Relaxed structures from a DFT study of iPrOH adsorbed on bare monoclinic HfO2(-111)

They can include metastable forms and reference structures, such as a clean host or a free molecule. Learned potentials proposed many of the starting structures, and made any amorphous part.

A slab (C3H8Hf36O73), relaxed in r2SCAN+rVV10 with the first 36 atoms held:
120
Lattice="11.8704 0 0 -4.9449 11.0328 0 0 0 30" pbc="T T F"
O 7.925 3.174 5
O 2.319 6.852 5
O -3.286 10.529 5
O 10.59 0.415 5.448
O 4.985 4.093 5.448
O -0.62 7.771 5.448
O 4.385 0.5 5.553
O -1.22 4.177 5.553
O 5.045 7.855 5.553
O 8.164 0.628 5.949
Hf 9.442 2.306 5.904
O 2.559 4.306 5.949
Hf 3.837 5.984 5.904
O -3.046 7.983 5.949
Hf -1.768 9.662 5.904
O 1.771 1.988 6.135
O 8.036 5.665 6.135
O 2.431 9.343 6.135
Hf 3.791 2.556 6.16
Hf -1.815 6.234 6.16
Hf 4.451 9.911 6.16
Hf 6.25 0.095 6.445
Hf 0.579 0.316 6.425
Hf 0.645 3.773 6.445
Hf 6.844 3.994 6.425
Hf 6.91 7.45 6.445
Hf 1.239 7.671 6.425
O 5.826 2.099 6.943
O 0.221 5.776 6.943
O 6.486 9.454 6.943
O -0.571 2.208 7.154
O 5.695 5.886 7.154
O 0.089 9.564 7.154
O 8.513 3.061 7.492
O 2.908 6.738 7.492
O -2.697 10.416 7.492
O 3.732 2.888 8.132
O -1.877 6.555 8.126
O 4.391 10.23 8.136
O 6.636 0.172 8.5
O 1.027 3.845 8.498
O 7.289 7.539 8.493
O 0.23 0.261 8.729
O 6.493 3.937 8.732
O 0.888 7.62 8.726
Hf 5.483 2.024 9.03
Hf -0.108 5.7 9.041
Hf 6.141 9.373 9.035
O 4.221 0.429 9.22
O 4.874 7.783 9.233
Hf -0.29 2.227 9.274
O -1.377 4.103 9.256
Hf 5.985 5.914 9.271
Hf 0.373 9.587 9.275
O 9.626 1.661 9.537
Hf 8.537 3.53 9.494
Hf 2.923 7.194 9.516
O -1.581 9.042 9.549
Hf -2.671 10.892 9.491
O 4.05 5.345 9.572
Hf 8.37 0.066 9.748
Hf -2.841 7.44 9.732
Hf 2.761 3.772 9.75
O 8.038 5.51 10.039
O 1.765 1.84 10.059
O 2.421 9.176 10.062
O 7.219 1.911 10.282
O 1.627 5.595 10.268
O -3.991 9.278 10.283
O 4.52 2.893 10.635
O -1.083 6.647 10.595
O 5.194 10.264 10.651
O -0.316 2.529 11.308
O 6.029 6.389 11.277
O 0.378 10.005 11.303
O 8.823 3.552 11.615
O -2.407 10.936 11.622
O 3.177 7.22 11.664
O 2.416 3.661 11.836
O -3.171 7.35 11.831
O 3.08 11.011 11.838
Hf 1.429 1.751 12.324
Hf 7.605 1.981 12.333
Hf -3.602 9.36 12.339
Hf 7.673 5.455 12.355
Hf 1.991 5.643 12.438
Hf 2.061 9.099 12.364
O -0.024 5.082 12.456
Hf 4.478 3.211 12.599
Hf -1.147 6.864 12.574
Hf 5.127 10.566 12.624
O 6.504 3.77 12.653
O 0.237 0.113 12.765
O 5.694 1.448 12.817
Hf -1.229 3.464 12.814
Hf 5.08 7.131 12.85
O 0.86 7.416 12.751
O 6.352 8.821 12.798
Hf -0.532 10.8 12.885
O 3.996 5.24 13.13
O 9.464 1.584 13.241
O -1.751 8.97 13.231
O 3.264 1.679 13.343
O -2.337 5.346 13.348
O 3.932 9.029 13.332
O 0.387 2.741 13.79
O 6.607 6.289 13.777
O 0.989 9.947 13.79
H 1.102 3.955 14.31
O 1.586 4.867 14.469
H 3.099 6.867 15.28
H 3.363 4.398 15.416
C 2.397 4.855 15.665
C 2.617 6.293 16.077
H 1.665 6.777 16.304
H 1.517 3.018 16.372
C 1.693 4.035 16.725
H 0.732 4.487 16.979
H 3.26 6.345 16.956
H 2.303 3.989 17.628

A slab (C3H8Hf36O73), relaxed in r2SCAN+rVV10 with the first 36 atoms held:
120
Lattice="11.8704 0 0 -4.9449 11.0328 0 0 0 30" pbc="T T F"
O 7.925 3.174 5
O 2.319 6.852 5
O -3.286 10.529 5
O 10.59 0.415 5.448
O 4.985 4.093 5.448
O -0.62 7.771 5.448
O 4.385 0.5 5.553
O -1.22 4.177 5.553
O 5.045 7.855 5.553
O 8.164 0.628 5.949
Hf 9.442 2.306 5.904
O 2.559 4.306 5.949
Hf 3.837 5.984 5.904
O -3.046 7.983 5.949
Hf -1.768 9.662 5.904
O 1.771 1.988 6.135
O 8.036 5.665 6.135
O 2.431 9.343 6.135
Hf 3.791 2.556 6.16
Hf -1.815 6.234 6.16
Hf 4.451 9.911 6.16
Hf 6.25 0.095 6.445
Hf 0.579 0.316 6.425
Hf 0.645 3.773 6.445
Hf 6.844 3.994 6.425
Hf 6.91 7.45 6.445
Hf 1.239 7.671 6.425
O 5.826 2.099 6.943
O 0.221 5.776 6.943
O 6.486 9.454 6.943
O -0.571 2.208 7.154
O 5.695 5.886 7.154
O 0.089 9.564 7.154
O 8.513 3.061 7.492
O 2.908 6.738 7.492
O -2.697 10.416 7.492
O 3.731 2.889 8.133
O -1.877 6.554 8.126
O 4.391 10.23 8.136
O 6.635 0.173 8.5
O 1.028 3.845 8.499
O 7.289 7.539 8.492
O 0.23 0.261 8.729
O 6.493 3.937 8.732
O 0.888 7.619 8.726
Hf 5.482 2.024 9.031
Hf -0.107 5.699 9.041
Hf 6.14 9.372 9.035
O 4.221 0.429 9.222
O 4.873 7.783 9.232
Hf -0.29 2.227 9.274
O -1.376 4.103 9.258
Hf 5.985 5.914 9.27
Hf 0.373 9.587 9.275
O 9.625 1.661 9.536
Hf 8.537 3.53 9.494
Hf 2.923 7.194 9.515
O -1.581 9.042 9.547
Hf -2.672 10.891 9.491
O 4.05 5.345 9.574
Hf 8.369 0.067 9.748
Hf -2.842 7.439 9.732
Hf 2.762 3.771 9.753
O 8.039 5.51 10.038
O 1.765 1.84 10.061
O 2.421 9.177 10.06
O 7.218 1.911 10.282
O 1.628 5.594 10.271
O -3.993 9.276 10.282
O 4.52 2.893 10.639
O -1.081 6.65 10.594
O 5.194 10.265 10.651
O -0.319 2.525 11.309
O 6.036 6.397 11.273
O 0.377 10 11.303
O 8.822 3.553 11.616
O -2.409 10.931 11.618
O 3.171 7.224 11.664
O 2.415 3.659 11.841
O -3.169 7.348 11.831
O 3.078 11.011 11.838
Hf 1.428 1.748 12.322
Hf 7.603 1.98 12.334
Hf -3.602 9.358 12.339
O -0.026 5.079 12.447
Hf 7.672 5.455 12.356
Hf 1.994 5.642 12.441
Hf 2.061 9.098 12.364
Hf 4.475 3.21 12.604
Hf -1.146 6.862 12.572
Hf 5.126 10.568 12.624
O 6.502 3.77 12.655
O 0.237 0.112 12.766
O 5.694 1.447 12.821
Hf -1.229 3.464 12.812
Hf 5.08 7.136 12.842
O 0.861 7.412 12.763
O 6.353 8.823 12.797
Hf -0.534 10.797 12.884
O 4.007 5.246 13.105
O 9.463 1.584 13.241
O -1.751 8.969 13.232
O 3.262 1.664 13.334
O -2.337 5.346 13.349
O 3.932 9.031 13.329
O 0.387 2.742 13.792
O 6.603 6.29 13.776
O 0.989 9.945 13.791
H 1.103 3.941 14.311
O 1.607 4.847 14.462
H 4.172 4.237 15.425
H 3.48 6.606 15.371
H 2.968 2.942 15.696
C 2.171 4.95 15.788
H 1.816 7.088 15.77
C 3.287 3.942 15.996
C 2.615 6.381 16.001
H 1.35 4.722 16.477
H 2.923 6.532 17.037
H 3.569 3.91 17.051

A slab (C3H8Hf36O73), relaxed in r2SCAN+rVV10 with the first 36 atoms held:
120
Lattice="11.8704 0 0 -4.9449 11.0328 0 0 0 30" pbc="T T F"
O 7.925 3.174 5
O 2.319 6.852 5
O -3.286 10.529 5
O 10.59 0.415 5.448
O 4.985 4.093 5.448
O -0.62 7.771 5.448
O 4.385 0.5 5.553
O -1.22 4.177 5.553
O 5.045 7.855 5.553
O 8.164 0.628 5.949
Hf 9.442 2.306 5.904
O 2.559 4.306 5.949
Hf 3.837 5.984 5.904
O -3.046 7.983 5.949
Hf -1.768 9.662 5.904
O 1.771 1.988 6.135
O 8.036 5.665 6.135
O 2.431 9.343 6.135
Hf 3.791 2.556 6.16
Hf -1.815 6.234 6.16
Hf 4.451 9.911 6.16
Hf 6.25 0.095 6.445
Hf 0.579 0.316 6.425
Hf 0.645 3.773 6.445
Hf 6.844 3.994 6.425
Hf 6.91 7.45 6.445
Hf 1.239 7.671 6.425
O 5.826 2.099 6.943
O 0.221 5.776 6.943
O 6.486 9.454 6.943
O -0.571 2.208 7.154
O 5.695 5.886 7.154
O 0.089 9.564 7.154
O 8.513 3.061 7.492
O 2.908 6.738 7.492
O -2.697 10.416 7.492
O 3.732 2.888 8.132
O -1.877 6.555 8.126
O 4.391 10.23 8.136
O 6.636 0.172 8.5
O 1.028 3.845 8.498
O 7.289 7.539 8.493
O 0.23 0.261 8.729
O 6.493 3.937 8.732
O 0.888 7.619 8.726
Hf 5.483 2.023 9.03
Hf -0.108 5.7 9.041
Hf 6.141 9.372 9.035
O 4.221 0.429 9.22
O 4.874 7.782 9.232
Hf -0.29 2.227 9.274
O -1.377 4.103 9.255
Hf 5.985 5.914 9.271
Hf 0.373 9.587 9.276
O 9.626 1.661 9.537
Hf 8.537 3.53 9.494
Hf 2.923 7.193 9.516
O -1.58 9.042 9.55
Hf -2.671 10.891 9.491
O 4.05 5.345 9.572
Hf 8.369 0.066 9.748
Hf -2.841 7.439 9.732
Hf 2.761 3.771 9.751
O 8.038 5.51 10.039
O 1.765 1.839 10.059
O 2.421 9.176 10.062
O 7.219 1.91 10.282
O 1.627 5.594 10.27
O -3.991 9.278 10.283
O 4.52 2.893 10.635
O -1.083 6.645 10.597
O 5.194 10.264 10.651
O -0.316 2.531 11.307
O 6.029 6.39 11.276
O 0.378 10.004 11.303
O 8.823 3.551 11.615
O -2.407 10.936 11.622
O 3.176 7.22 11.665
O 2.417 3.661 11.837
O -3.171 7.349 11.831
O 3.08 11.011 11.838
Hf 1.429 1.75 12.322
Hf 7.604 1.98 12.332
Hf -3.602 9.359 12.339
Hf 7.673 5.455 12.355
Hf 1.992 5.642 12.44
Hf 2.061 9.098 12.364
O -0.023 5.082 12.462
Hf 4.478 3.21 12.599
Hf -1.147 6.864 12.575
Hf 5.126 10.566 12.624
O 6.503 3.77 12.653
O 0.237 0.112 12.763
O 5.693 1.448 12.816
Hf -1.23 3.463 12.814
Hf 5.08 7.131 12.85
O 0.861 7.416 12.753
O 6.352 8.821 12.799
Hf -0.532 10.799 12.885
O 3.997 5.24 13.128
O 9.464 1.584 13.241
O -1.751 8.97 13.231
O 3.264 1.678 13.343
O -2.338 5.345 13.347
O 3.931 9.028 13.332
O 0.385 2.737 13.788
O 6.607 6.288 13.776
O 0.99 9.947 13.79
H 1.102 3.949 14.304
O 1.596 4.854 14.471
H 3.103 6.834 15.328
H 3.386 4.362 15.38
C 2.422 4.805 15.656
C 2.642 6.23 16.115
H 1.561 2.939 16.309
H 1.692 6.698 16.379
C 1.736 3.944 16.695
H 0.775 4.38 16.978
H 3.303 6.254 16.982
H 2.359 3.87 17.588

A slab (C3H8Hf36O73), relaxed in r2SCAN+rVV10 with the first 36 atoms held:
120
Lattice="11.8704 0 0 -4.9449 11.0328 0 0 0 30" pbc="T T F"
O 7.925 3.174 5
O 2.319 6.852 5
O -3.286 10.529 5
O 10.59 0.415 5.448
O 4.985 4.093 5.448
O -0.62 7.771 5.448
O 4.385 0.5 5.553
O -1.22 4.177 5.553
O 5.045 7.855 5.553
O 8.164 0.628 5.949
Hf 9.442 2.306 5.904
O 2.559 4.306 5.949
Hf 3.837 5.984 5.904
O -3.046 7.983 5.949
Hf -1.768 9.662 5.904
O 1.771 1.988 6.135
O 8.036 5.665 6.135
O 2.431 9.343 6.135
Hf 3.791 2.556 6.16
Hf -1.815 6.234 6.16
Hf 4.451 9.911 6.16
Hf 6.25 0.095 6.445
Hf 0.579 0.316 6.425
Hf 0.645 3.773 6.445
Hf 6.844 3.994 6.425
Hf 6.91 7.45 6.445
Hf 1.239 7.671 6.425
O 5.826 2.099 6.943
O 0.221 5.776 6.943
O 6.486 9.454 6.943
O -0.571 2.208 7.154
O 5.695 5.886 7.154
O 0.089 9.564 7.154
O 8.513 3.061 7.492
O 2.908 6.738 7.492
O -2.697 10.416 7.492
O 3.731 2.889 8.133
O -1.877 6.555 8.126
O 4.392 10.231 8.135
O 6.635 0.172 8.5
O 1.029 3.844 8.498
O 7.29 7.539 8.493
O 0.231 0.261 8.73
O 6.492 3.937 8.732
O 0.888 7.619 8.726
Hf 5.482 2.024 9.032
Hf -0.109 5.7 9.041
Hf 6.141 9.372 9.035
O 4.221 0.429 9.221
O 4.873 7.783 9.229
Hf -0.288 2.227 9.274
O -1.376 4.103 9.257
Hf 5.985 5.915 9.271
Hf 0.372 9.588 9.274
O 9.627 1.661 9.537
Hf 8.537 3.53 9.493
Hf 2.924 7.194 9.513
O -1.581 9.042 9.547
Hf -2.672 10.891 9.493
O 4.05 5.345 9.575
Hf 8.37 0.067 9.746
Hf -2.841 7.44 9.732
Hf 2.762 3.768 9.753
O 8.039 5.51 10.037
O 1.767 1.839 10.062
O 2.421 9.177 10.059
O 7.219 1.91 10.281
O 1.628 5.593 10.269
O -3.992 9.277 10.284
O 4.519 2.892 10.64
O -1.081 6.65 10.595
O 5.194 10.264 10.651
O -0.315 2.527 11.307
O 6.036 6.4 11.273
O 0.377 10.002 11.303
O 8.822 3.551 11.612
O -2.406 10.931 11.623
O 3.174 7.224 11.661
O 2.412 3.66 11.844
O -3.168 7.349 11.832
O 3.079 11.01 11.837
Hf 1.427 1.751 12.332
Hf 7.603 1.98 12.332
Hf -3.601 9.358 12.342
Hf 7.672 5.454 12.353
Hf 1.998 5.642 12.429
Hf 2.063 9.1 12.358
O -0.029 5.085 12.452
Hf 4.476 3.212 12.606
Hf -1.148 6.861 12.575
Hf 5.127 10.566 12.624
O 6.504 3.769 12.652
O 0.237 0.113 12.767
O 5.696 1.445 12.823
Hf -1.23 3.464 12.807
Hf 5.081 7.13 12.849
O 0.867 7.41 12.758
O 6.354 8.824 12.802
Hf -0.532 10.798 12.886
O 4.018 5.245 13.099
O 9.463 1.584 13.24
O -1.75 8.967 13.237
O 3.265 1.669 13.338
O -2.341 5.343 13.348
O 3.931 9.029 13.331
O 0.378 2.747 13.794
O 6.609 6.29 13.776
O 0.989 9.937 13.791
H 1.116 3.955 14.334
O 1.691 4.811 14.462
H 0.119 6.956 15.236
H 2.575 7.237 15.242
H -0.633 5.385 15.65
C 1.538 5.418 15.76
H 3.637 5.921 15.813
C 0.175 6.079 15.891
C 2.671 6.406 15.95
H 1.627 4.608 16.491
H 0.021 6.43 16.913
H 2.629 6.838 16.951
